Relaxed crystal structures

Cs6Ni5F16 (Cmce), relaxed in r2SCAN:
{"group": "Cmce", "cell": {"a": 6.179, "b": 14.53, "c": 21.396}, "sites": [["Cs", "8f", 0, 0.0753, 0.3219], ["Cs", "8f", 0, 0.1275, 0.8364], ["Cs", "8f", 0, 0.1472, 0.5201], ["Ni", "4a", 0, 0, 0], ["Ni", "8f", 0, 0.1205, 0.0915], ["Ni", "8f", 0, 0.2376, 0.1885], ["F", "8e", 0.25, 0.2336, 0.25], ["F", "8f", 0, 0.0954, 0.1831], ["F", "8f", 0, 0.1295, 0.6843], ["F", "8f", 0, 0.1389, 0.998], ["F", "16g", 0.2118, 0.2182, 0.1147], ["F", "16g", 0.2144, 0.0204, 0.0686]]}

Ni3(PO4)(P2O7) (P21/c), relaxed in r2SCAN:
{"group": "P2_1/c", "cell": {"a": 9.569, "b": 9.305, "c": 10.033, "beta": 120.3}, "sites": [["Ni", "4e", 0.0855, 0.1263, 0.2637], ["Ni", "4e", 0.0968, 0.6355, 0.6018], ["Ni", "4e", 0.2672, 0.1343, 0.6244], ["P", "4e", 0.1145, 0.6675, 0.9336], ["P", "4e", 0.2354, 0.0793, 0.9214], ["P", "4e", 0.4056, 0.0568, 0.25], ["O", "4e", 0.0441, 0.2375, 0.573], ["O", "4e", 0.0772, 0.0104, 0.9133], ["O", "4e", 0.1011, 0.7311, 0.7855], ["O", "4e", 0.1166, 0.5047, 0.9385], ["O", "4e", 0.2301, 0.2425, 0.9359], ["O", "4e", 0.2421, 0.7401, 0.083], ["O", "4e", 0.2444, 0.003, 0.2398], ["O", "4e", 0.2498, 0.0272, 0.789], ["O", "4e", 0.3788, 0.022, 0.0795], ["O", "4e", 0.4064, 0.2169, 0.2696], ["O", "4e", 0.4508, 0.0269, 0.6379]]}

Ni3(PO4)(P2O7) (P21/c), relaxed in HSE06:
{"group": "P2_1/c", "cell": {"a": 9.707, "b": 9.384, "c": 10.093, "beta": 120.08}, "sites": [["Ni", "4e", 0.0855, 0.1197, 0.2657], ["Ni", "4e", 0.0972, 0.6376, 0.6017], ["Ni", "4e", 0.2737, 0.1312, 0.6274], ["P", "4e", 0.1167, 0.6734, 0.9333], ["P", "4e", 0.2282, 0.0856, 0.9184], ["P", "4e", 0.3979, 0.0555, 0.2443], ["O", "4e", 0.035, 0.2413, 0.5662], ["O", "4e", 0.0713, 0.0187, 0.9101], ["O", "4e", 0.1012, 0.7353, 0.7857], ["O", "4e", 0.1245, 0.5131, 0.9418], ["O", "4e", 0.2243, 0.2468, 0.9341], ["O", "4e", 0.2409, 0.7494, 0.0813], ["O", "4e", 0.2397, -0.0017, 0.235], ["O", "4e", 0.2403, 0.0335, 0.7862], ["O", "4e", 0.3676, 0.0258, 0.0728], ["O", "4e", 0.3994, 0.2124, 0.2672], ["O", "4e", 0.4612, 0.0289, 0.6492]]}

CoSnF6 (R-3), relaxed in r2SCAN:
{"group": "R-3", "cell": {"a": 5.17, "c": 13.825}, "sites": [["Co", "3a", 0, 0, 0], ["Sn", "3b", 0, 0, 0.5], ["F", "18f", 0.0054, 0.3729, 0.2491]]}
